Relaxed point defects in Ta4Zr4N11 (P-1)

Each is one defect in a periodic cell, named by the atoms that it adds and removes. Nearby atoms may have rearranged, and its site needn't be the most stable one. Unless it was free, the lattice is the bulk crystal's, which may come from another functional.

One interstitial He atom (HeN11Ta4Zr4), relaxed in r2SCAN with the lattice free:
20
Lattice="-1.3547 2.5743 -5.791 2.0087 -6.5159 0.17 -4.3557 -10.5593 -5.4345" pbc="T T T"
N -4.357 -11.923 -9.824
N -3.45 -6.647 -9.08
Ta -3.018 -8.571 -8.45
N -3.007 -15.766 -8.011
N -2.097 -10.407 -7.85
N -1.572 -5.236 -7.469
Zr -3.661 -5.621 -6.904
Zr -0.838 -7.014 -6.584
N -3.667 -13.093 -6.37
N -2.949 -7.763 -6.378
Ta -3.016 -14.887 -6.182
N -1.897 -2.554 -6.162
He 0.636 -3.937 -5.421
N -1.77 -11.902 -4.596
Ta -0.651 0.431 -4.577
N -0.718 -6.694 -4.38
Zr -2.829 -7.443 -4.174
Zr -0.006 -8.835 -3.854
N -1.571 -4.05 -2.908
Ta -0.649 -5.887 -2.309
